Relaxed structures: amorphous Si76Zr24 oxynitride with 25% N

A learned potential made each cell by melting and quenching, and DFT then relaxed it at 0 K.

A cell of the glass, with its volume free (N16O48Si28Zr8), relaxed in r2SCAN+rVV10:
100
Lattice="10.778 0 0 0 10.778 0 0 0 10.778" pbc="T T T"
O 8.827 8.021 0.111
Si 6.949 4.248 0.34
O 10.426 10.258 0.314
O 8.533 3.949 0.363
Si 10.082 4.37 0.385
O 6.712 5.867 0.607
Si 9.608 7.023 1.114
Si 3.445 6.931 1.204
O 5.693 10.484 1.241
O 1.039 1.413 1.275
Si 10.429 0.594 1.489
O 3.803 8.541 1.494
O 9.072 1.471 1.606
O 6.28 3.427 1.586
O 0.172 4.24 1.759
N 1.924 6.54 1.896
Si 6.164 6.479 2.023
O 10.535 8.003 1.977
O 8.779 6.081 2.077
Si 5.142 9.243 2.124
O 6.336 8.097 2.231
N 4.535 6.121 2.252
Si 1.362 5.043 2.632
Si 0.896 7.455 3
O 10.305 10.644 2.958
Si 6.51 3.789 3.145
N 2.538 3.981 3.142
O 6.687 5.476 3.31
Zr 8.548 1.274 3.576
O 7.957 3.295 3.644
O 4.747 9.93 3.558
O 2.435 0.652 3.832
N 0.44 5.963 3.852
Zr 9.14 5.489 3.991
O 5.232 3.518 4.069
N 1.32 8.693 4.059
Zr 4.509 5.462 4.32
O 8.634 7.288 4.478
Si 3.688 10.666 4.517
Zr 2.644 2.743 4.647
O 7.217 0.239 4.731
N 10.029 1.731 4.759
Zr 0.406 10.619 4.784
O 2.995 6.777 5.014
Si 2.309 8.227 5.305
O 4.197 1.226 5.442
O 0.889 3.797 5.493
O 9.595 9.592 5.458
O 3.248 9.515 5.611
O 5.627 6.519 5.664
O 3.37 4.36 5.779
O 9.171 4.758 5.831
Si 8.762 8.246 5.767
Si 0.007 2.498 6.027
N 1.346 1.441 6.178
Zr 1.764 5.489 6.204
Si 7.046 10.435 6.241
N 7.188 8.693 6.364
O 1.501 7.688 6.691
O 9.496 7.345 6.907
Si 6.056 7.475 6.898
O 5.579 10.618 6.931
Si 4.531 1.024 7.08
O 7.915 0.619 7.237
O 7.139 3.991 7.216
Si 8.78 4.158 7.261
O 0.893 10.004 7.301
N 9.942 2.895 7.456
Si 1.666 0.647 7.624
O 3.244 0.406 7.807
O 4.772 7.941 7.78
O 4.876 2.377 7.89
O 4.654 5.205 8.065
O 2.1 5.529 8.149
O 6.858 6.462 8.066
Si 1.159 8.581 8.099
Si 6.225 4.86 8.253
O 9.056 5.106 8.547
Si 8.025 0.318 8.847
Zr 8.983 7.085 8.762
O 2.562 8.784 8.844
N 1.076 1.403 9.002
Si 10.367 2.243 8.983
N 8.55 9.545 9.001
Si 3.393 5.338 9.158
N 0.012 8.157 9.214
Si 4.022 8.222 9.211
O 9.06 1.444 9.468
Si 4.713 2.832 9.51
O 6.615 0.628 9.638
N 6.154 3.858 9.687
N 3.314 3.806 9.896
O 4.832 9.438 9.885
O 0.064 3.38 10.112
Si 9.758 9.234 10.077
N 3.716 6.758 10.191
N 4.232 1.425 10.408
Si 5.33 0.099 10.468
Zr 2.211 2.125 10.616
O 10.209 5.959 10.758

A cell of the glass, with its volume free (N16O48Si28Zr8), relaxed in r2SCAN+rVV10:
100
Lattice="10.9538 0 0 0 10.9538 0 0 0 10.9538" pbc="T T T"
N 9.273 7.502 0.026
N 0.66 2.866 0.068
Si 6.517 5.861 0.103
Si 10.007 9.026 0.184
O 0.718 9.214 0.325
Si 5.042 10.788 0.389
O 9.455 1.286 0.532
O 5.442 7.058 0.497
N 3.557 3.181 0.558
O 5.881 1.186 0.78
O 3.523 0.091 0.993
O 1.696 6.62 1.029
Zr 2.132 1.839 1.102
O 7.615 5.78 1.286
Si 9.116 6.385 1.333
O 5.675 9.591 1.337
N 10.183 5.021 1.371
Si 5.361 8.047 1.761
O 7.659 2.773 1.943
N 9.865 9.581 1.88
Si 0.608 9.713 1.892
Si 8.932 1.805 1.961
Si 6.189 2.072 2.129
Si 3.872 3.755 2.137
N 1.3 0.231 2.453
O 5.386 3.413 2.514
O 3.681 5.302 2.534
O 3.9 8.189 2.508
O 8.258 0.524 2.642
O 10.17 2.579 2.787
O 9.415 7.045 2.807
O 1.517 8.732 2.812
Si 10.344 4.26 2.899
Zr 2.366 6.721 2.886
O 6.338 7.473 2.893
N 2.703 2.76 2.97
Zr 3.089 10.102 3.136
Si 8.969 10.148 3.228
O 0.95 4.718 3.331
O 5.764 1.119 3.396
O 7.786 9.295 3.916
Si 1.945 3.67 4.174
N 9.391 4.745 4.236
Si 9.374 6.463 4.34
Si 6.976 7.951 4.282
Zr 0.706 0.828 4.445
N 9.87 10.762 4.545
O 2.172 7.216 4.838
Si 5.916 1.203 5.041
O 7.931 6.852 4.956
N 2.433 10.533 4.954
O 1.019 2.735 5.11
O 2.735 4.606 5.2
O 10.542 7.215 5.16
O 5.811 8.222 5.348
O 5.183 10.701 5.362
N 7.534 1.488 5.508
O 4.976 2.352 5.722
Si 8.94 0.571 5.813
Zr 8.605 3.615 5.882
Si 1.016 7.409 5.945
O 9.853 1.965 6.052
Si 5.466 9.433 6.34
O 0.889 0.586 6.614
Si 1.936 10.285 6.599
O 1.165 8.855 6.69
O 7.04 4.258 6.792
Si 2.453 5.01 6.795
Zr 5.166 3.758 7.122
N 1.178 6.141 7.114
O 3.992 5.358 7.166
O 9.16 10.636 7.167
O 10.162 4.228 7.279
O 4.354 8.831 7.345
O 6.59 9.994 7.328
Zr 0.437 2.451 7.378
O 2.038 3.607 7.552
O 2.78 10.596 7.983
Si 10.644 5.723 8.082
N 9.453 6.856 8.122
Si 3.784 9.514 8.735
Si 9.27 0.049 8.753
N 10.311 1.386 8.894
O 4.728 3.122 8.937
Si 6.71 9.985 8.947
O 7.716 0.275 9.275
O 7.442 8.598 9.304
Si 8.439 7.262 9.355
N 0.425 5.45 9.635
O 2.978 8.425 9.573
O 7.284 6.134 9.674
O 9.779 9.82 9.748
N 5.117 10.245 9.671
O 3.471 5.323 9.887
Zr 2.098 6.674 10.101
O 9.423 3.644 10.161
Si 4.336 3.996 10.248
Si 10.166 2.194 10.344
Si 10.765 4.417 10.811
O 5.738 4.481 10.913
